Relaxed structures: CsTlO2

One point defect at a time was put into CsTlO2: Cs vacancy; Tl-on-Cs antisite; Tl vacancy. The perfect cell has 28 atoms. Its lattice was held, and the atoms relaxed.

CsTlO2 (R-3m), relaxed in r2SCAN (VASP):
{"group": "R-3m", "cell": {"a": 3.559, "c": 20.142}, "sites": [["Cs", "3a", 0, 0, 0], ["O", "6c", 0, 0, 0.2237], ["Tl", "3b", 0, 0, 0.5]]}

A neutral Cs vacancy in CsTlO2 (R-3m), 28-atom cell, spin-polarized, relaxed in r2SCAN (VASP):
{"group": "R-3", "cell": {"a": 9.415, "c": 20.142}, "sites": [["Cs", "18f", 0.0576, 0.25, 0.6671], ["O", "6c", 0, 0, 0.2238], ["O", "18f", 0.0464, 0.2397, 0.8874], ["O", "18f", 0.0483, 0.2374, 0.4432], ["Tl", "3b", 0, 0, 0.5], ["Tl", "18f", 0.0488, 0.2371, 0.1659]]}

A neutral Cs vacancy in CsTlO2 (R-3m), 28-atom cell, spin-polarized, relaxed in PBEsol (VASP):
{"group": "R-3", "cell": {"a": 9.366, "c": 19.9}, "sites": [["Cs", "18f", 0.0575, 0.25, 0.6671], ["O", "6c", 0, 0, 0.2247], ["O", "18f", 0.0465, 0.2398, 0.8886], ["O", "18f", 0.0481, 0.2372, 0.4422], ["Tl", "3b", 0, 0, 0.5], ["Tl", "18f", 0.0484, 0.237, 0.1658]]}

A neutral Tl-on-Cs antisite in CsTlO2 (R-3m), 28-atom cell, relaxed in r2SCAN (VASP):
{"group": "R3", "cell": {"a": 9.415, "c": 20.142}, "sites": [["Cs", "9b", 0.0521, 0.2441, 0.6651], ["Cs", "9b", 0.1424, 0.7186, 0.9994], ["O", "3a", 0, 0, 0.2257], ["O", "3a", 0, 0, 0.7753], ["O", "9b", 0.0524, 0.2408, 0.4434], ["O", "9b", 0.0554, 0.2432, 0.887], ["O", "9b", 0.1416, 0.713, 0.2225], ["O", "9b", 0.1531, 0.7084, 0.7739], ["Tl", "3a", 0, 0, 0.0334], ["Tl", "3a", 0, 0, 0.4983], ["Tl", "9b", 0.0487, 0.2394, 0.169], ["Tl", "9b", 0.1468, 0.7167, 0.5006]]}

A neutral Tl-on-Cs antisite in CsTlO2 (R-3m), 28-atom cell, relaxed in PBEsol (VASP):
{"group": "R3", "cell": {"a": 9.366, "c": 19.9}, "sites": [["Cs", "9b", 0.0517, 0.2436, 0.6651], ["Cs", "9b", 0.1424, 0.7184, 0.9994], ["O", "3a", 0, 0, 0.2262], ["O", "3a", 0, 0, 0.7744], ["O", "9b", 0.0516, 0.2405, 0.4425], ["O", "9b", 0.0543, 0.2422, 0.8884], ["O", "9b", 0.1414, 0.7128, 0.2233], ["O", "9b", 0.1527, 0.7096, 0.773], ["Tl", "3a", 0, 0, 0.0317], ["Tl", "3a", 0, 0, 0.4983], ["Tl", "9b", 0.0486, 0.2395, 0.1689], ["Tl", "9b", 0.1469, 0.7166, 0.5007]]}

A neutral Tl vacancy in CsTlO2 (R-3m), 28-atom cell, spin-polarized, relaxed in r2SCAN (VASP):
{"group": "R-3", "cell": {"a": 9.415, "c": 20.142}, "sites": [["Cs", "3a", 0, 0, 0], ["Cs", "18f", 0.0533, 0.2356, 0.6524], ["O", "6c", 0, 0, 0.223], ["O", "18f", 0.0461, 0.4458, 0.1076], ["O", "18f", 0.0571, 0.2359, 0.8924], ["Tl", "18f", 0.0407, 0.2355, 0.1668]]}

A neutral Tl vacancy in CsTlO2 (R-3m), 28-atom cell, spin-polarized, relaxed in PBEsol (VASP):
{"group": "R-3", "cell": {"a": 9.366, "c": 19.9}, "sites": [["Cs", "3a", 0, 0, 0], ["Cs", "18f", 0.0525, 0.2343, 0.6533], ["O", "6c", 0, 0, 0.2236], ["O", "18f", 0.0491, 0.4432, 0.1051], ["O", "18f", 0.0508, 0.2358, 0.8926], ["Tl", "18f", 0.0425, 0.2356, 0.1671]]}
